Relaxed surfaces of BiSb3S6 (P21/m)

Miller indices refer to the conventional cell with roughly a = 11.6 Å, b = 3.9 Å, c = 11.9 Å, beta = 104.0°. A slab's termination, or an adsorbate's site, needn't be the most stable one. Unless it was free, the lattice is the bulk crystal's, which may come from another functional.

A (001) slab with CO added as an adsorbate (4 Bi, 1 C, 1 O, 24 S and 12 Sb atoms), relaxed in r2SCAN+rVV10 with the first 20 atoms held:
42
Lattice="7.7353 0 0 0 11.3141 0 0 0 27.151" pbc="T T F"
S 0.967 8.021 5.897
S 4.835 8.021 5.897
S 2.901 10.759 7.244
S 6.768 10.759 7.244
Sb 2.901 8.251 7.468
Sb 6.768 8.251 7.468
Sb 0.967 0.191 8.915
Sb 4.835 0.191 8.915
S 0.967 3.55 9.862
S 4.835 3.55 9.862
S 0.967 9.276 9.872
S 4.835 9.276 9.872
Sb 2.901 5.111 10.462
Sb 6.768 5.111 10.462
S 2.901 0.677 11.008
S 6.768 0.677 11.008
S 0.967 7.043 11.907
S 4.835 7.043 11.907
Bi 2.901 9.321 12.056
Bi 6.768 9.321 12.056
Bi 0.967 1.991 12.588
Bi 4.834 1.988 12.589
S 2.902 4.268 12.741
S 6.767 4.268 12.741
S 0.967 10.634 13.646
S 4.835 10.631 13.645
Sb 0.967 6.19 14.186
Sb 4.834 6.205 14.191
S 2.902 2.035 14.768
S 6.767 2.035 14.768
S 2.899 7.76 14.792
S 6.77 7.76 14.791
Sb 2.898 11.131 15.748
Sb 6.771 11.131 15.747
Sb 0.967 3.104 17.126
Sb 4.835 3.094 17.14
S 0.967 0.59 17.403
S 4.834 0.586 17.405
C 0.957 6.518 17.657
O 0.95 7.386 18.373
S 2.898 3.352 18.704
S 6.771 3.351 18.704

A (001) slab (4 Bi, 24 S and 12 Sb atoms), relaxed in HSE06+D4 with the first 20 atoms held:
40
Lattice="7.7353 0 0 0 11.3141 0 0 0 27.151" pbc="T T F"
S 0.967 8.021 5.897
S 4.835 8.021 5.897
S 2.901 10.759 7.244
S 6.768 10.759 7.244
Sb 2.901 8.251 7.468
Sb 6.768 8.251 7.468
Sb 0.967 0.191 8.915
Sb 4.835 0.191 8.915
S 0.967 3.55 9.862
S 4.835 3.55 9.862
S 0.967 9.276 9.872
S 4.835 9.276 9.872
Sb 2.901 5.111 10.462
Sb 6.768 5.111 10.462
S 2.901 0.677 11.008
S 6.768 0.677 11.008
S 0.967 7.043 11.907
S 4.835 7.043 11.907
Bi 2.901 9.321 12.056
Bi 6.768 9.321 12.056
Bi 0.967 2.001 12.517
Bi 4.835 2.001 12.517
S 2.901 4.277 12.728
S 6.768 4.277 12.728
S 0.967 10.641 13.572
S 4.835 10.641 13.572
Sb 0.967 6.221 14.164
Sb 4.835 6.221 14.164
S 2.901 2.004 14.663
S 6.768 2.004 14.663
S 2.901 7.78 14.727
S 6.768 7.78 14.727
Sb 2.901 11.127 15.659
Sb 6.768 11.127 15.659
Sb 0.967 3.106 16.91
Sb 4.835 3.106 16.91
S 0.967 0.618 17.253
S 4.835 0.618 17.253
S 2.901 3.378 18.452
S 6.768 3.378 18.452

A (001) slab with CO added as an adsorbate (4 Bi, 1 C, 1 O, 24 S and 12 Sb atoms), relaxed in HSE06+D4 with the first 20 atoms held:
42
Lattice="7.7353 0 0 0 11.3141 0 0 0 27.151" pbc="T T F"
S 0.967 8.021 5.897
S 4.835 8.021 5.897
S 2.901 10.759 7.244
S 6.768 10.759 7.244
Sb 2.901 8.251 7.468
Sb 6.768 8.251 7.468
Sb 0.967 0.191 8.915
Sb 4.835 0.191 8.915
S 0.967 3.55 9.862
S 4.835 3.55 9.862
S 0.967 9.276 9.872
S 4.835 9.276 9.872
Sb 2.901 5.111 10.462
Sb 6.768 5.111 10.462
S 2.901 0.677 11.008
S 6.768 0.677 11.008
S 0.967 7.043 11.907
S 4.835 7.043 11.907
Bi 2.901 9.321 12.056
Bi 6.768 9.321 12.056
Bi 0.967 2.002 12.514
Bi 4.835 1.997 12.517
S 2.902 4.277 12.727
S 6.767 4.276 12.727
S 0.967 10.642 13.578
S 4.835 10.64 13.578
Sb 0.967 6.207 14.16
Sb 4.835 6.222 14.164
S 2.902 2.005 14.658
S 6.767 2.004 14.658
S 2.898 7.774 14.731
S 6.771 7.774 14.731
Sb 2.899 11.13 15.661
Sb 6.771 11.13 15.661
Sb 0.967 3.117 16.883
Sb 4.835 3.108 16.891
S 0.967 0.632 17.257
S 4.835 0.627 17.26
C 0.961 6.582 17.574
S 2.899 3.404 18.431
S 6.77 3.405 18.431
O 0.957 7.391 18.351
